Relaxed surfaces of MgS2Cl2O6 (P-3)

Miller indices refer to the conventional cell with roughly a = 5.0 Å, c = 9.1 Å. A slab's termination, or an adsorbate's site, needn't be the most stable one. Unless it was free, the lattice is the bulk crystal's, which may come from another functional.

A (0001) slab (4 Cl, 2 Mg, 12 O and 4 S atoms), relaxed in r2SCAN+rVV10:
22
Lattice="4.967 0 0 -2.4835 4.3015 0 0 0 30.993" pbc="T T F"
Cl 2.483 1.434 7.15
S 2.483 1.434 9.174
O 1.635 0.317 9.54
O 3.875 1.257 9.54
O 1.941 2.727 9.54
Mg 0 0 10.74
O 0.543 1.575 11.941
O -1.392 3.044 11.941
O 0.848 3.985 11.941
S 0 2.868 12.307
Cl 0 2.868 14.331
Cl 2.483 1.434 16.662
S 2.483 1.434 18.686
O 1.635 0.317 19.052
O 3.875 1.258 19.052
O 1.94 2.727 19.052
Mg 0 0 20.253
O 0.543 1.574 21.453
O -1.391 3.044 21.453
O 0.849 3.984 21.453
S 0 2.868 21.819
Cl 0 2.868 23.843
